Relaxed structures: P-4m2 AlInAs2(112) [zincblende (110)] on Fd-3m ZnGa2O4(110)

1 cell of AlInAs2(112) on 1 of ZnGa2O4(110), with [1-10] along [1-10]; the film is strained by +0.5% and +0.1% in the plane and −0.2% along its normal. The learned potential PET-MAD placed the film on the substrate, for up to three pairs of terminations. DFT then relaxed up to 6 Å on each side of the interface, with the rest of the substrate held and the rest of the film rigid, and the same atoms of each slab alone.

The strained slab of P-4m2 AlInAs2(112) [zincblende (110)] alone (11 Al, 22 As and 11 In atoms), relaxed in r2SCAN+rVV10:
44
Lattice="5.8848 0 0 0 8.3223 0 0 0 34.56" pbc="T T F"
As 0.494 3.292 6.605
As 0.292 7.21 6.76
In 1.611 1.058 7.337
Al 1.609 5.282 7.431
In 4.996 3.161 8.863
As 3.522 5.337 8.926
Al 4.997 7.325 8.924
As 3.526 0.99 9.093
As 0.559 7.408 10.961
Al 2.036 1.079 11.081
As 0.53 3.05 11.11
In 2.009 5.217 11.086
As 3.514 1.153 13.047
Al 4.988 3.139 13.133
In 4.972 7.299 13.132
As 3.512 5.123 13.217
As 0.572 3.219 15.12
In 2.03 1.041 15.205
Al 2.045 5.204 15.206
As 0.569 7.188 15.29
As 3.514 5.284 17.194
In 4.972 3.107 17.278
Al 4.988 7.269 17.279
As 3.512 0.931 17.363
As 0.572 7.349 19.267
Al 2.045 1.012 19.353
As 0.569 2.996 19.436
In 2.03 5.172 19.351
As 3.514 1.092 21.34
Al 4.988 3.077 21.426
In 4.972 7.237 21.424
As 3.512 5.061 21.509
As 0.534 3.156 23.435
In 2.011 0.988 23.469
Al 2.03 5.136 23.471
As 0.552 7.128 23.598
As 3.53 5.217 25.449
As 3.512 0.875 25.637
Al 4.985 7.216 25.628
In 4.997 3.037 25.684
Al 1.61 0.933 27.147
In 1.617 5.147 27.192
As 0.298 7.315 27.776
As 0.484 2.93 27.954
